Relaxed structures from a DFT study of these cases:
- the etch step (*Ge)2(*GeCl)SiCl + Cl2(g) → (*Ge)2SiCl2 + *GeCl2 (Cl2 breaking the Si-Ge dimer bond; Ge in place of three of the site's Si neighbours) on Si(100)-(2×1), with one Cl on each dimer atom
- the etch step Cl2(g) → Cl (held as an anion, near the surface but with no covalent bond to it) + Cl (on the site's own Si and its neighbour Ge), with the surface's Si-Ge (the named bond) parted (the first reaction of Cl2 near the Si-Ge dimer bond of (*Ge)2(*GeCl)SiCl; Ge in place of three of the site's Si neighbours) on Si(100)-(2×1), with one Cl on each dimer atom

They can include metastable forms and reference structures, such as a clean host or a free molecule. Learned potentials proposed many of the starting structures, and made any amorphous part.

A slab (Cl8Ge3H16Si53), relaxed in r2SCAN+rVV10 with the first 32 atoms held:
80
Lattice="10.8715 0 0 0 10.8715 0 0 0 27.5" pbc="T T F"
H 0.805 0.805 6.004
H 6.24 0.804 6
H 1.913 1.913 6.004
H 7.35 1.914 6
H 3.523 3.523 6.004
H 8.958 3.522 6
H 4.63 4.63 6.004
H 10.068 4.632 6
H 0.804 6.24 6
H 6.241 6.241 6.004
H 1.914 7.35 6
H 7.348 7.348 6.004
H 3.522 8.958 6
H 8.959 8.959 6.004
H 4.632 10.068 6
H 10.066 10.066 6.004
Si 0 0 6.927
Si 5.436 0 6.927
Si 2.718 2.718 6.927
Si 8.154 2.718 6.927
Si 0 5.436 6.927
Si 5.436 5.436 6.927
Si 2.718 8.154 6.927
Si 8.154 8.154 6.927
Si 4.077 1.359 8.286
Si 9.513 1.359 8.286
Si 1.359 4.077 8.286
Si 6.795 4.077 8.286
Si 4.077 6.795 8.286
Si 9.513 6.795 8.286
Si 1.359 9.513 8.286
Si 6.795 9.513 8.286
Si 8.131 0.023 9.644
Si 5.458 2.695 9.645
Si 10.851 2.74 9.641
Si 8.173 5.416 9.642
Si 2.7 5.453 9.646
Si 0.02 8.134 9.641
Si 5.414 8.174 9.641
Si 2.738 10.853 9.642
Si 1.359 1.361 10.925
Si 4.081 4.072 10.932
Si 6.792 6.795 10.924
Si 9.511 9.514 10.923
Si 6.795 1.359 11.083
Si 9.511 4.077 11.071
Si 1.358 6.795 11.07
Si 4.077 9.514 11.071
Si 10.868 0.004 12.245
Si 2.727 2.705 12.249
Si 5.448 5.426 12.249
Si 8.149 8.157 12.245
Si 8.164 2.716 12.476
Si 10.856 5.451 12.458
Si 2.703 8.169 12.458
Si 5.437 10.861 12.476
Si 9.575 1.287 13.733
Si 3.994 1.387 13.723
Si 6.766 4.159 13.723
Si 9.449 6.869 13.718
Si 6.867 9.45 13.733
Si 1.285 9.575 13.718
Ge 1.402 4.014 13.764
Ge 4.139 6.752 13.764
Si 10.369 8.656 14.934
Si 8.66 10.365 14.943
Si 2.21 0.475 14.95
Si 0.488 2.171 14.977
Ge 4.939 3.214 14.956
Si 3.205 4.949 15.013
Si 7.678 5.944 14.95
Si 5.983 7.665 14.977
Cl 0.005 2.65 16.917
Cl 2.727 5.426 16.949
Cl 8.193 5.421 16.871
Cl 0.003 8.15 16.864
Cl 5.502 8.148 16.916
Cl 2.732 10.832 16.871
Cl 8.173 10.852 16.88
Cl 5.487 2.666 16.977

A slab (Cl10Ge3H16Si53), relaxed in r2SCAN+rVV10 with the first 32 atoms held:
82
Lattice="10.8715 0 0 0 10.8715 0 0 0 27.5" pbc="T T F"
H 0.805 0.805 6.004
H 6.24 0.804 6
H 1.913 1.913 6.004
H 7.35 1.914 6
H 3.523 3.523 6.004
H 8.958 3.522 6
H 4.63 4.63 6.004
H 10.068 4.632 6
H 0.804 6.24 6
H 6.241 6.241 6.004
H 1.914 7.35 6
H 7.348 7.348 6.004
H 3.522 8.958 6
H 8.959 8.959 6.004
H 4.632 10.068 6
H 10.066 10.066 6.004
Si 0 0 6.927
Si 5.436 0 6.927
Si 2.718 2.718 6.927
Si 8.154 2.718 6.927
Si 0 5.436 6.927
Si 5.436 5.436 6.927
Si 2.718 8.154 6.927
Si 8.154 8.154 6.927
Si 4.077 1.359 8.286
Si 9.513 1.359 8.286
Si 1.359 4.077 8.286
Si 6.795 4.077 8.286
Si 4.077 6.795 8.286
Si 9.513 6.795 8.286
Si 1.359 9.513 8.286
Si 6.795 9.513 8.286
Si 8.13 0.023 9.643
Si 5.459 2.695 9.645
Si 10.851 2.74 9.642
Si 8.173 5.415 9.641
Si 2.701 5.453 9.646
Si 0.02 8.133 9.641
Si 5.414 8.174 9.642
Si 2.738 10.853 9.641
Si 1.359 1.362 10.924
Si 4.081 4.072 10.933
Si 6.793 6.794 10.924
Si 9.509 9.514 10.922
Si 6.796 1.359 11.084
Si 9.511 4.077 11.071
Si 1.358 6.794 11.069
Si 4.077 9.515 11.07
Si 10.866 0.004 12.242
Si 5.451 5.425 12.249
Si 8.149 8.156 12.246
Si 2.727 2.705 12.251
Si 8.164 2.717 12.479
Si 10.856 5.449 12.46
Si 2.703 8.168 12.455
Si 5.437 10.862 12.477
Si 9.578 1.286 13.734
Si 3.996 1.39 13.725
Si 6.764 4.157 13.727
Si 9.45 6.868 13.719
Si 6.867 9.451 13.734
Si 1.282 9.573 13.711
Ge 1.403 4.014 13.768
Ge 4.143 6.754 13.759
Si 2.216 0.463 14.948
Si 10.369 8.656 14.934
Si 8.66 10.365 14.943
Si 0.496 2.165 14.978
Ge 4.936 3.217 14.964
Si 3.205 4.958 15.011
Si 7.678 5.943 14.951
Si 5.984 7.665 14.978
Cl 2.752 10.769 16.848
Cl 10.851 2.65 16.917
Cl 8.192 5.421 16.872
Cl 2.718 5.47 16.933
Cl 5.51 8.143 16.919
Cl 10.87 8.153 16.865
Cl 8.169 10.854 16.879
Cl 5.472 2.671 16.988
Cl 2.295 2.623 19.155
Cl 3.84 2.494 20.412

A slab (Cl10Ge3H16Si53), relaxed in r2SCAN+rVV10 with the first 32 atoms held:
82
Lattice="10.8715 0 0 0 10.8715 0 0 0 27.5" pbc="T T F"
H 0.805 0.805 6.004
H 6.24 0.804 6
H 1.913 1.913 6.004
H 7.35 1.914 6
H 3.523 3.523 6.004
H 8.958 3.522 6
H 4.63 4.63 6.004
H 10.068 4.632 6
H 0.804 6.24 6
H 6.241 6.241 6.004
H 1.914 7.35 6
H 7.348 7.348 6.004
H 3.522 8.958 6
H 8.959 8.959 6.004
H 4.632 10.068 6
H 10.066 10.066 6.004
Si 0 0 6.927
Si 5.436 0 6.927
Si 2.718 2.718 6.927
Si 8.154 2.718 6.927
Si 0 5.436 6.927
Si 5.436 5.436 6.927
Si 2.718 8.154 6.927
Si 8.154 8.154 6.927
Si 4.077 1.359 8.286
Si 9.513 1.359 8.286
Si 1.359 4.077 8.286
Si 6.795 4.077 8.286
Si 4.077 6.795 8.286
Si 9.513 6.795 8.286
Si 1.359 9.513 8.286
Si 6.795 9.513 8.286
Si 8.13 0.023 9.644
Si 5.458 2.695 9.645
Si 10.852 2.74 9.641
Si 8.173 5.415 9.642
Si 2.7 5.453 9.646
Si 0.02 8.133 9.64
Si 5.414 8.174 9.641
Si 2.738 10.853 9.642
Si 1.36 1.362 10.926
Si 4.081 4.072 10.933
Si 6.792 6.795 10.923
Si 9.511 9.513 10.921
Si 6.794 1.359 11.083
Si 9.512 4.077 11.071
Si 1.358 6.795 11.07
Si 4.077 9.514 11.071
Si 10.868 0.004 12.242
Si 5.449 5.427 12.248
Si 8.15 8.157 12.243
Si 2.728 2.706 12.253
Si 8.163 2.717 12.475
Si 10.857 5.45 12.459
Si 2.703 8.168 12.458
Si 5.437 10.862 12.477
Si 9.573 1.284 13.729
Si 3.996 1.388 13.727
Si 6.766 4.16 13.721
Si 9.449 6.869 13.717
Si 6.868 9.45 13.732
Si 1.284 9.575 13.716
Ge 1.403 4.016 13.769
Ge 4.14 6.751 13.765
Si 2.206 0.476 14.947
Si 7.678 5.944 14.95
Si 10.369 8.655 14.933
Si 8.661 10.364 14.943
Si 0.484 2.17 14.972
Ge 4.943 3.215 14.958
Si 3.208 4.95 15.019
Si 5.984 7.666 14.975
Cl 10.853 2.644 16.91
Cl 8.198 5.424 16.87
Cl 0.005 8.147 16.862
Cl 5.503 8.158 16.913
Cl 2.719 10.824 16.872
Cl 8.175 10.849 16.881
Cl 5.517 2.67 16.972
Cl 2.739 5.435 16.954
Cl 2.61 2.517 19.261
Cl 3.705 3.827 20.288

A slab (Cl10Ge3H16Si53), relaxed in r2SCAN+rVV10 with the first 32 atoms held:
82
Lattice="10.8715 0 0 0 10.8715 0 0 0 27.5" pbc="T T F"
H 0.805 0.805 6.004
H 6.24 0.804 6
H 1.913 1.913 6.004
H 7.35 1.914 6
H 3.523 3.523 6.004
H 8.958 3.522 6
H 4.63 4.63 6.004
H 10.068 4.632 6
H 0.804 6.24 6
H 6.241 6.241 6.004
H 1.914 7.35 6
H 7.348 7.348 6.004
H 3.522 8.958 6
H 8.959 8.959 6.004
H 4.632 10.068 6
H 10.066 10.066 6.004
Si 0 0 6.927
Si 5.436 0 6.927
Si 2.718 2.718 6.927
Si 8.154 2.718 6.927
Si 0 5.436 6.927
Si 5.436 5.436 6.927
Si 2.718 8.154 6.927
Si 8.154 8.154 6.927
Si 4.077 1.359 8.286
Si 9.513 1.359 8.286
Si 1.359 4.077 8.286
Si 6.795 4.077 8.286
Si 4.077 6.795 8.286
Si 9.513 6.795 8.286
Si 1.359 9.513 8.286
Si 6.795 9.513 8.286
Si 2.724 0.005 9.627
Si 8.13 0.026 9.638
Si 5.461 2.706 9.644
Si 2.698 5.444 9.646
Si 0.021 8.131 9.636
Si 5.431 8.146 9.622
Si 10.849 2.743 9.66
Si 8.173 5.413 9.667
Si 4.084 4.074 10.943
Si 9.511 9.515 10.908
Si 1.365 1.376 10.956
Si 6.781 6.784 10.965
Si 4.078 9.504 10.975
Si 6.809 1.382 11.074
Si 9.517 4.078 11.118
Si 1.343 6.771 11.063
Si 10.819 0.039 12.24
Si 8.197 8.13 12.245
Si 2.799 2.675 12.292
Si 5.358 5.472 12.307
Si 2.668 8.229 12.352
Si 5.482 10.782 12.36
Si 8.115 2.755 12.534
Si 0.051 5.404 12.525
Si 4.004 1.161 13.642
Si 1.224 9.546 13.642
Ge 4.091 6.953 13.746
Si 6.937 9.486 13.679
Si 9.586 1.346 13.774
Si 6.644 4.205 13.786
Si 9.45 6.81 13.75
Ge 1.575 3.996 13.859
Si 2.195 0.348 14.924
Si 10.346 8.643 14.91
Si 8.706 10.378 14.94
Si 0.565 2.14 15.011
Ge 5.22 2.648 15.03
Si 7.616 5.991 14.99
Si 5.995 7.794 14.955
Si 2.976 5.473 15.237
Cl 6.7 2.054 16.455
Cl 3.481 2.717 16.479
Cl 4.649 5.431 16.534
Cl 1.517 5.956 16.568
Cl 5.615 8.538 16.834
Cl 2.687 10.418 16.752
Cl 8.172 5.531 16.916
Cl 10.719 8.42 16.918
Cl 0.018 2.528 16.956
Cl 8.428 10.555 16.969

A slab (Cl10Ge3H16Si53), relaxed in r2SCAN+rVV10 with the first 32 atoms held:
82
Lattice="10.8715 0 0 0 10.8715 0 0 0 27.5" pbc="T T F"
H 0.805 0.805 6.004
H 6.24 0.804 6
H 1.913 1.913 6.004
H 7.35 1.914 6
H 3.523 3.523 6.004
H 8.958 3.522 6
H 4.63 4.63 6.004
H 10.068 4.632 6
H 0.804 6.24 6
H 6.241 6.241 6.004
H 1.914 7.35 6
H 7.348 7.348 6.004
H 3.522 8.958 6
H 8.959 8.959 6.004
H 4.632 10.068 6
H 10.066 10.066 6.004
Si 0 0 6.927
Si 5.436 0 6.927
Si 2.718 2.718 6.927
Si 8.154 2.718 6.927
Si 0 5.436 6.927
Si 5.436 5.436 6.927
Si 2.718 8.154 6.927
Si 8.154 8.154 6.927
Si 4.077 1.359 8.286
Si 9.513 1.359 8.286
Si 1.359 4.077 8.286
Si 6.795 4.077 8.286
Si 4.077 6.795 8.286
Si 9.513 6.795 8.286
Si 1.359 9.513 8.286
Si 6.795 9.513 8.286
Si 8.131 0.023 9.643
Si 5.459 2.694 9.645
Si 10.851 2.74 9.642
Si 8.171 5.416 9.641
Si 2.701 5.453 9.645
Si 0.02 8.134 9.641
Si 5.414 8.174 9.642
Si 2.738 10.852 9.641
Si 1.358 1.359 10.923
Si 4.082 4.072 10.932
Si 6.792 6.795 10.926
Si 9.51 9.515 10.922
Si 6.795 1.357 11.084
Si 9.509 4.077 11.07
Si 1.36 6.795 11.068
Si 4.077 9.515 11.072
Si 10.868 0.004 12.245
Si 2.727 2.703 12.245
Si 8.148 8.16 12.244
Si 5.448 5.425 12.252
Si 8.162 2.715 12.478
Si 10.857 5.451 12.454
Si 2.705 8.168 12.459
Si 5.438 10.861 12.48
Si 9.575 1.286 13.734
Si 3.994 1.39 13.723
Si 6.767 4.159 13.727
Si 9.453 6.872 13.71
Si 6.865 9.447 13.739
Si 1.286 9.575 13.718
Ge 1.399 4.01 13.756
Ge 4.143 6.753 13.768
Si 2.211 0.475 14.95
Si 7.691 5.942 14.947
Si 10.369 8.657 14.935
Si 8.66 10.365 14.943
Si 0.489 2.169 14.977
Ge 4.93 3.224 14.957
Si 3.188 4.958 15.011
Si 5.989 7.658 14.988
Cl 8.256 5.408 16.847
Cl 0.012 2.643 16.919
Cl 2.65 5.45 16.923
Cl 5.513 8.126 16.931
Cl 10.869 8.161 16.867
Cl 2.737 10.826 16.868
Cl 8.174 10.85 16.881
Cl 5.481 2.627 16.978
Cl 5.482 4.911 19.067
Cl 5.51 6.467 20.328

A slab (Cl10Ge3H16Si53), relaxed in r2SCAN+rVV10 with the first 32 atoms held:
82
Lattice="10.8715 0 0 0 10.8715 0 0 0 27.5" pbc="T T F"
H 0.805 0.805 6.004
H 6.24 0.804 6
H 1.913 1.913 6.004
H 7.35 1.914 6
H 3.523 3.523 6.004
H 8.958 3.522 6
H 4.63 4.63 6.004
H 10.068 4.632 6
H 0.804 6.24 6
H 6.241 6.241 6.004
H 1.914 7.35 6
H 7.348 7.348 6.004
H 3.522 8.958 6
H 8.959 8.959 6.004
H 4.632 10.068 6
H 10.066 10.066 6.004
Si 0 0 6.927
Si 5.436 0 6.927
Si 2.718 2.718 6.927
Si 8.154 2.718 6.927
Si 0 5.436 6.927
Si 5.436 5.436 6.927
Si 2.718 8.154 6.927
Si 8.154 8.154 6.927
Si 4.077 1.359 8.286
Si 9.513 1.359 8.286
Si 1.359 4.077 8.286
Si 6.795 4.077 8.286
Si 4.077 6.795 8.286
Si 9.513 6.795 8.286
Si 1.359 9.513 8.286
Si 6.795 9.513 8.286
Si 8.13 0.023 9.643
Si 5.459 2.695 9.645
Si 10.851 2.74 9.642
Si 8.173 5.415 9.641
Si 2.701 5.452 9.645
Si 0.02 8.134 9.641
Si 5.414 8.174 9.641
Si 2.738 10.854 9.641
Si 1.359 1.362 10.926
Si 4.081 4.071 10.932
Si 6.794 6.795 10.923
Si 9.51 9.515 10.922
Si 6.796 1.359 11.084
Si 9.511 4.076 11.072
Si 1.358 6.793 11.069
Si 4.077 9.516 11.071
Si 10.865 0.006 12.244
Si 5.45 5.426 12.246
Si 8.149 8.157 12.245
Si 2.728 2.706 12.253
Si 8.164 2.715 12.48
Si 10.857 5.449 12.46
Si 2.703 8.168 12.454
Si 5.438 10.863 12.478
Si 9.578 1.288 13.738
Si 3.994 1.386 13.727
Si 6.764 4.159 13.724
Si 9.45 6.868 13.717
Si 6.868 9.45 13.733
Si 1.281 9.572 13.71
Ge 1.4 4.011 13.769
Ge 4.143 6.754 13.757
Si 2.211 0.462 14.947
Si 7.678 5.943 14.95
Si 10.368 8.655 14.934
Si 8.66 10.365 14.943
Si 0.495 2.165 14.988
Ge 4.929 3.223 14.956
Si 3.197 4.964 15.011
Si 5.984 7.665 14.977
Cl 2.744 10.77 16.848
Cl 0.028 2.638 16.932
Cl 8.199 5.417 16.868
Cl 2.711 5.491 16.928
Cl 5.509 8.144 16.918
Cl 10.867 8.153 16.866
Cl 8.172 10.853 16.88
Cl 5.52 2.678 16.981
Cl 3.249 2.662 19.075
Cl 1.717 2.582 20.363

A slab (Cl10Ge3H16Si53), relaxed in r2SCAN+rVV10 with the first 32 atoms held:
82
Lattice="10.8715 0 0 0 10.8715 0 0 0 27.5" pbc="T T F"
H 0.805 0.805 6.004
H 6.24 0.804 6
H 1.913 1.913 6.004
H 7.35 1.914 6
H 3.523 3.523 6.004
H 8.958 3.522 6
H 4.63 4.63 6.004
H 10.068 4.632 6
H 0.804 6.24 6
H 6.241 6.241 6.004
H 1.914 7.35 6
H 7.348 7.348 6.004
H 3.522 8.958 6
H 8.959 8.959 6.004
H 4.632 10.068 6
H 10.066 10.066 6.004
Si 0 0 6.927
Si 5.436 0 6.927
Si 2.718 2.718 6.927
Si 8.154 2.718 6.927
Si 0 5.436 6.927
Si 5.436 5.436 6.927
Si 2.718 8.154 6.927
Si 8.154 8.154 6.927
Si 4.077 1.359 8.286
Si 9.513 1.359 8.286
Si 1.359 4.077 8.286
Si 6.795 4.077 8.286
Si 4.077 6.795 8.286
Si 9.513 6.795 8.286
Si 1.359 9.513 8.286
Si 6.795 9.513 8.286
Si 8.14 0.012 9.643
Si 5.454 2.689 9.641
Si 10.867 2.726 9.637
Si 8.168 5.42 9.638
Si 2.696 5.46 9.642
Si 0.026 8.126 9.643
Si 5.408 8.178 9.637
Si 2.728 0.004 9.66
Si 4.066 4.065 10.917
Si 6.779 6.797 10.919
Si 9.523 9.508 10.928
Si 1.359 1.384 10.987
Si 9.532 4.072 11.032
Si 6.791 1.344 11.069
Si 1.374 6.801 11.081
Si 4.063 9.512 11.065
Si 5.423 5.412 12.223
Si 8.128 8.168 12.235
Si 2.692 2.81 12.321
Si 0.016 10.839 12.283
Si 8.215 2.677 12.414
Si 10.861 5.431 12.436
Si 2.74 8.155 12.482
Si 5.432 10.85 12.471
Si 6.869 4.194 13.587
Si 9.574 1.26 13.736
Si 3.925 1.37 13.685
Si 9.456 6.861 13.654
Ge 4.141 6.679 13.788
Si 6.859 9.447 13.756
Si 1.31 9.537 13.784
Ge 1.38 4.119 13.908
Ge 5.386 2.853 14.85
Si 7.722 5.926 14.909
Si 10.335 8.611 14.924
Si 2.178 0.496 14.991
Si 0.437 2.171 15.012
Si 6.019 7.622 14.968
Si 8.673 10.328 14.959
Si 2.635 5.621 15.421
Cl 2.609 7.631 16.152
Cl 4.358 4.35 16.322
Cl 6.366 1.819 16.439
Cl 8.192 5.224 16.783
Cl 2.787 0.119 16.92
Cl 10.622 2.287 16.945
Cl 10.453 8.017 16.888
Cl 5.766 8.068 16.962
Cl 8.398 10.522 16.989
Cl 1.472 4.997 17.081
